Relaxed surfaces of PdLi2H2 (I4/mmm)

Miller indices refer to the conventional cell with roughly a = 3.1 Å, c = 10.3 Å. A slab's termination, or an adsorbate's site, needn't be the most stable one. Unless it was free, the lattice is the bulk crystal's, which may come from another functional.

A (001) slab (6 H, 6 Li and 3 Pd atoms), relaxed in r2SCAN:
15
Lattice="3.0889 0 0 0 3.0889 0 0 0 27.8864" pbc="T T F"
H 0 0 7.128
Li 1.544 1.544 7.378
Pd 0 0 8.804
Li 1.544 1.544 10.31
H 0 0 10.478
H 1.544 1.544 12.273
Li 0 0 12.446
Pd 1.544 1.544 13.943
Li 0 0 15.44
H 1.544 1.544 15.613
H 0 0 17.408
Li 1.544 1.544 17.577
Pd 0 0 19.082
Li 1.544 1.544 20.508
H 0 0 20.758

A (110) slab (12 H, 12 Li and 6 Pd atoms), relaxed in r2SCAN:
30
Lattice="4.3684 0 0 -2.1842 5.1327 0 0 0 25.201" pbc="T T F"
Li 2.184 1.532 7.136
Li 0 3.601 7.136
Pd 0 0 7.229
H 0 1.668 7.156
H 2.184 3.465 7.156
Pd 2.184 0 9.321
Li 0 1.498 9.322
H 2.184 1.674 9.32
H 0 3.459 9.32
Li 2.184 3.635 9.322
Pd 0 0 11.515
Li 2.184 1.497 11.507
H 0 1.672 11.512
H 2.184 3.46 11.512
Li 0 3.636 11.507
Pd 2.184 0 13.686
Li 0 1.497 13.694
H 2.184 1.672 13.689
H 0 3.46 13.689
Li 2.184 3.636 13.694
Pd 0 0 15.88
Li 2.184 1.498 15.879
H 0 1.674 15.881
H 2.184 3.459 15.881
Li 0 3.635 15.879
Pd 2.184 0 17.972
H 2.184 1.668 18.045
H 0 3.465 18.045
Li 0 1.532 18.065
Li 2.184 3.601 18.065

A (211) slab (16 H, 16 Li and 8 Pd atoms), relaxed in r2SCAN:
40
Lattice="5.5781 0 0 -2.5658 6.4128 0 0 0 24.8335" pbc="T T F"
Li 0.548 2.626 7.28
H 2.267 3.345 7.505
Pd 3.864 3.8 7.724
H -0.16 4.378 7.89
Li 1.632 5.145 8.121
Li -1.115 6.169 8.561
H 3.257 0.474 8.788
Pd 4.795 1.126 8.979
H 0.783 1.68 9.021
Li 2.541 2.434 9.415
Li -0.334 3.596 9.903
H 1.459 4.336 10.192
Pd 3.015 4.931 10.375
H -1.028 5.558 10.615
Li 0.795 6.277 10.843
Li 0.526 0.949 11.255
H 2.343 1.66 11.469
Pd 3.872 2.294 11.729
H -0.151 2.886 11.906
Li 1.64 3.624 12.2
Li -1.194 4.738 12.633
H 0.598 5.476 12.927
Pd 2.153 6.068 13.104
H 0.669 0.289 13.365
Li 2.486 1 13.578
Li -0.348 2.085 13.99
H 1.475 2.804 14.219
Pd 3.01 3.431 14.459
H -1.012 4.026 14.642
Li 0.78 4.766 14.93
Li -2.094 5.928 15.419
H 2.229 0.269 15.812
Pd 3.796 0.824 15.854
H -0.245 1.475 16.046
Li 1.561 2.193 16.273
Li -1.186 3.217 16.712
H 0.607 3.984 16.943
Pd 2.161 4.562 17.11
H -1.82 5.017 17.328
Li -0.102 5.736 17.554

A (312) slab (22 H, 22 Li and 11 Pd atoms), relaxed in r2SCAN:
55
Lattice="5.5781 0 0 2.1571 9.1494 0 0 0 25.2356" pbc="T T F"
Li 6.124 2.541 7.316
H 2.27 3.203 7.594
Pd 3.861 3.607 7.923
H 5.413 4.151 8.2
Li 3.639 8.698 8.225
Li 1.632 4.84 8.544
H 3.227 0.199 8.571
Pd 4.814 0.743 8.746
H 0.797 1.289 8.838
Li 4.479 5.769 9.16
Li 2.558 1.969 9.386
H 6.268 6.456 9.526
Pd 2.235 7.075 9.741
H 3.806 7.603 9.865
Li 5.236 3.008 10.04
Li 5.566 8.319 10.321
H 1.47 3.694 10.424
Pd 3.014 4.273 10.723
Li 0.523 0.221 10.977
H 4.55 4.85 11.068
H 2.335 0.864 11.309
Li 6.376 5.512 11.403
Pd 3.871 1.444 11.644
H 5.417 2.013 11.938
Li 3.538 6.533 11.986
Li 1.644 2.7 12.318
H 5.332 7.215 12.352
Pd 6.88 7.787 12.618
Li 4.381 3.724 12.918
H 2.849 8.358 12.884
Li 4.644 9.04 13.25
H 6.186 4.411 13.298
Pd 2.154 4.98 13.591
Li 5.227 0.912 13.832
H 3.69 5.56 13.926
H 1.475 1.574 14.168
Li 5.502 6.204 14.259
Pd 3.011 2.151 14.513
H 4.555 2.73 14.812
Li 2.616 7.254 14.914
Li 6.367 3.416 15.196
H 4.376 7.971 15.37
Pd 5.947 8.499 15.494
H 7.492 9.117 15.709
Li 3.467 4.455 15.85
Li 1.546 0.655 16.076
H 5.228 5.135 16.398
Pd 6.789 5.681 16.489
Li 4.392 1.584 16.691
H 2.798 6.225 16.665
H 0.612 2.273 17.036
Li 4.543 6.876 17.011
Pd 2.163 2.817 17.313
H 3.755 3.221 17.641
Li 5.479 3.883 17.919

A (101) slab (10 H, 10 Li and 5 Pd atoms), relaxed in r2SCAN:
25
Lattice="3.0889 0 0 -1.5445 5.36 0 0 0 28.2075" pbc="T T F"
Li 1.544 1.116 7.352
H 1.544 2.921 7.863
Pd 1.544 4.568 8.19
H 0 0.839 8.501
Li 0 2.688 9.179
Li 1.544 0.104 10.113
H 1.544 1.986 10.681
Pd 1.544 3.588 11.157
H 1.544 5.192 11.619
Li 0 1.708 12.181
Li 0 4.571 13.063
H 1.544 1.09 13.625
Pd 1.544 2.69 14.104
H 1.544 4.29 14.583
Li 0 0.809 15.144
Li 0 3.672 16.027
H 1.544 0.187 16.588
Pd 1.544 1.792 17.051
H 1.544 3.394 17.526
Li 1.544 5.276 18.094
Li 0 2.692 19.028
H 0 4.541 19.706
Pd 1.544 0.811 20.018
H 1.544 2.459 20.344
Li 1.544 4.263 20.856

A (310) slab (22 H, 22 Li and 11 Pd atoms), relaxed in r2SCAN:
55
Lattice="7.0851 0 0 0.3516 7.0763 0 0 0 24.048" pbc="T T F"
Pd 7.083 0.002 7.246
H 1.158 1.2 7.258
Li 2.447 2.506 7.256
Li 4.812 4.757 7.256
H 6.181 5.979 7.258
H 1.197 3.759 8.143
H 3.623 6.067 8.143
Li 4.704 0.331 8.166
Li 6.872 2.395 8.166
Pd 2.4 4.924 8.167
H 3.239 1.627 8.949
H 5.651 3.922 8.949
Li 1.785 0.295 9.033
Pd 4.402 2.819 9.019
Li 7.053 5.308 9.033
Pd 6.414 0.705 10.082
H 0.535 1.869 10.117
Li 1.95 3.241 10.074
Li 4.103 5.29 10.074
H 5.543 6.635 10.117
H 0.476 4.515 11.025
H 2.904 6.825 11.025
Li 3.995 1.079 11.057
Li 6.161 3.139 11.057
Pd 1.684 5.676 11.059
Li 1.087 1.034 12.024
H 2.51 2.388 12.024
Pd 3.718 3.538 12.024
H 4.927 4.688 12.024
Li 6.35 6.042 12.024
H 4.533 0.251 13.023
Pd 5.752 1.401 12.989
H 6.961 2.562 13.023
Li 1.276 3.937 12.991
Li 3.441 5.997 12.991
H 1.894 0.441 13.932
H 6.902 5.207 13.932
Li 3.334 1.787 13.974
Li 5.487 3.835 13.974
Pd 1.022 6.371 13.966
Li 0.383 1.768 15.015
Pd 3.034 4.257 15.029
Li 5.652 6.781 15.015
H 1.786 3.155 15.099
H 4.197 5.449 15.099
H 3.814 1.009 15.905
Pd 5.037 2.152 15.881
H 6.239 3.317 15.905
Li 0.564 4.681 15.882
Li 2.733 6.745 15.882
H 1.256 1.097 16.79
Li 2.625 2.32 16.792
Li 4.989 4.57 16.792
H 6.279 5.877 16.79
Pd 0.354 7.074 16.802
